Relaxed structures from a DFT study of gaseous Ir(allyl); name: (allyl)iridium

They can include metastable forms and fragments. An ion may have rearranged or come apart. Learned potentials proposed many of the starting structures.

The neutral form of Ir(allyl) (3 C, 5 H and 1 Ir atoms, singlet), relaxed in ωB97X-D3(BJ):
9
pbc="F F F"
Ir -0.262 -1.026 1.22
C -1.19 0.272 -0.039
C 0.215 0.58 0.107
C 1.075 -0.533 -0.229
H -1.553 -0.211 -0.946
H -1.898 0.972 0.4
H 0.577 1.487 0.58
H 2.121 -0.454 0.062
H 0.915 -1.088 -1.153

The cation of Ir(allyl) (3 C, 5 H and 1 Ir atoms, charge +1, doublet), relaxed in ωB97X-D3(BJ):
9
pbc="F F F"
Ir -0.434 -1.167 1.065
C 0.226 -0.818 -0.873
C -0.412 0.348 -0.344
C 0.14 0.821 0.887
H 1.313 -0.89 -0.851
H -0.259 -1.372 -1.669
H -1.384 0.679 -0.7
H -0.412 1.551 1.47
H 1.222 0.847 1.015

The anion of Ir(allyl) (3 C, 5 H and 1 Ir atoms, charge -1, doublet), relaxed in ωB97X-D3(BJ):
9
pbc="F F F"
Ir -1.506 -0.298 -0.582
C -0.474 0.305 1.077
C 0.303 0.544 -0.117
C 0.481 -0.653 -0.905
H -0.84 1.183 1.613
H -0.211 -0.522 1.742
H 0.55 1.539 -0.479
H 0.836 -1.572 -0.429
H 0.862 -0.525 -1.92
